Relaxed structures: P-3m1 MgCl2(0001) on R-3m Ca2Pt3O8(0001)

3 cells of MgCl2(0001) on 1 of Ca2Pt3O8(0001), with [01-10] along [1-210]; the film is strained by −0.5% and −0.5% in the plane and +0.3% along its normal. The learned potential PET-MAD placed the film on the substrate, for up to three pairs of terminations. DFT then relaxed up to 6 Å on each side of the interface, with the rest of the substrate held and the rest of the film rigid, and the same atoms of each slab alone.

The interface (10 Ca, 24 Cl, 12 Mg, 40 O and 15 Pt atoms), relaxed in r2SCAN+rVV10:
101
Lattice="6.2275 0 0 -3.1138 5.3932 0 0 0 60.48" pbc="T T F"
Ca 6.223 0.005 6.926
O 1.746 1.011 7.57
O 4.475 1.016 7.567
O 3.114 3.379 7.569
O 0.001 3.599 7.646
Pt 3.113 0.012 8.635
Pt 1.563 2.697 8.635
Pt 4.664 2.698 8.634
O 3.111 1.802 9.624
O -0.001 1.978 9.71
O -1.403 4.41 9.713
O 1.402 4.41 9.711
Ca 0 0.002 10.894
Ca 0 3.596 11.501
O 0 1.61 12.648
O -1.72 4.588 12.648
O 1.72 4.588 12.648
O 3.114 1.798 12.775
Pt 1.557 0.899 13.739
Pt 4.671 0.899 13.739
Pt 3.114 3.595 13.739
O 0 0 14.703
O 3.114 0.188 14.831
O 1.72 2.603 14.831
O 4.508 2.603 14.831
Ca 0 3.595 15.964
Ca 3.114 1.798 16.617
O -1.394 2.791 17.751
O 1.394 2.791 17.751
O 0 5.205 17.751
O 0 0 17.879
Pt 0 1.798 18.842
Pt -1.557 4.494 18.842
Pt 1.557 4.494 18.842
O 0 3.595 19.806
O 1.394 0.805 19.934
O 4.833 0.805 19.934
O 3.114 3.783 19.934
Ca 3.114 1.798 21.067
Ca 0 0 21.72
O 1.72 0.993 22.854
O 4.508 0.993 22.854
O 3.114 3.408 22.854
O 0 3.595 22.982
Pt 3.114 0 23.945
Pt -1.557 2.697 23.945
Pt 1.557 2.697 23.945
O 3.114 1.798 24.909
O 0 1.986 25.037
O -1.394 4.4 25.037
O 1.394 4.4 25.037
Ca 0 0 26.188
Ca 0.001 3.595 26.805
O -0.002 1.623 27.963
O -1.705 4.584 27.962
O 1.711 4.576 27.963
O 3.115 1.796 28.076
Pt 1.564 0.904 29.042
Pt 4.664 0.899 29.042
Pt 3.118 3.586 29.042
O -3.112 5.391 30.008
O 3.109 0.203 30.098
O 1.74 2.598 30.098
O 4.498 2.587 30.097
Ca 0.002 3.593 30.795
Cl 1.038 1.787 33.211
Cl -2.048 3.588 33.213
Cl 1.054 5.361 33.212
Mg -1.019 1.782 34.596
Mg 2.087 3.58 34.595
Mg -1.024 5.374 34.597
Cl 3.129 1.781 35.961
Cl 0.015 3.579 35.983
Cl -3.099 5.376 35.974
Cl 1.058 1.777 39.075
Cl -2.056 3.575 39.075
Cl 1.058 5.373 39.075
Mg -1.018 1.778 40.448
Mg 2.096 3.575 40.448
Mg -1.018 5.373 40.448
Cl 3.133 1.777 41.822
Cl 0.019 3.575 41.822
Cl -3.095 5.372 41.822
Cl 1.058 1.777 44.939
Cl -2.056 3.575 44.939
Cl 1.058 5.373 44.939
Mg -1.018 1.778 46.313
Mg 2.096 3.575 46.313
Mg -1.018 5.373 46.313
Cl 3.133 1.777 47.686
Cl 0.019 3.575 47.686
Cl -3.095 5.372 47.686
Cl 1.056 1.776 50.781
Cl -2.058 3.574 50.781
Cl 1.056 5.371 50.781
Mg -1.021 1.777 52.153
Mg 2.093 3.574 52.153
Mg -1.021 5.372 52.153
Cl 3.133 1.777 53.538
Cl 0.019 3.575 53.538
Cl -3.095 5.372 53.538

The strained slab of P-3m1 MgCl2(0001) alone (24 Cl and 12 Mg atoms), relaxed in r2SCAN+rVV10:
36
Lattice="6.2275 0 0 -3.1138 5.3932 0 0 0 33.6" pbc="T T F"
Cl 1.069 1.764 6.648
Cl -2.045 3.562 6.648
Cl 1.069 5.36 6.648
Mg -1.008 1.766 8.031
Mg 2.106 3.564 8.031
Mg -1.008 5.362 8.031
Cl 3.145 1.766 9.401
Cl 0.031 3.564 9.401
Cl -3.082 5.361 9.401
Cl 1.072 1.764 12.488
Cl -2.042 3.562 12.488
Cl 1.072 5.36 12.488
Mg -1.003 1.765 13.862
Mg 2.11 3.563 13.862
Mg -1.003 5.36 13.862
Cl 3.148 1.764 15.235
Cl 0.034 3.562 15.235
Cl -3.08 5.36 15.235
Cl 1.072 1.764 18.353
Cl -2.042 3.562 18.353
Cl 1.072 5.36 18.353
Mg -1.003 1.765 19.727
Mg 2.11 3.563 19.727
Mg -1.003 5.36 19.727
Cl 3.148 1.764 21.1
Cl 0.034 3.562 21.1
Cl -3.08 5.36 21.1
Cl 1.07 1.763 24.195
Cl -2.043 3.561 24.195
Cl 1.07 5.358 24.195
Mg -1.006 1.764 25.567
Mg 2.107 3.562 25.567
Mg -1.006 5.359 25.567
Cl 3.147 1.764 26.952
Cl 0.034 3.562 26.952
Cl -3.08 5.36 26.952
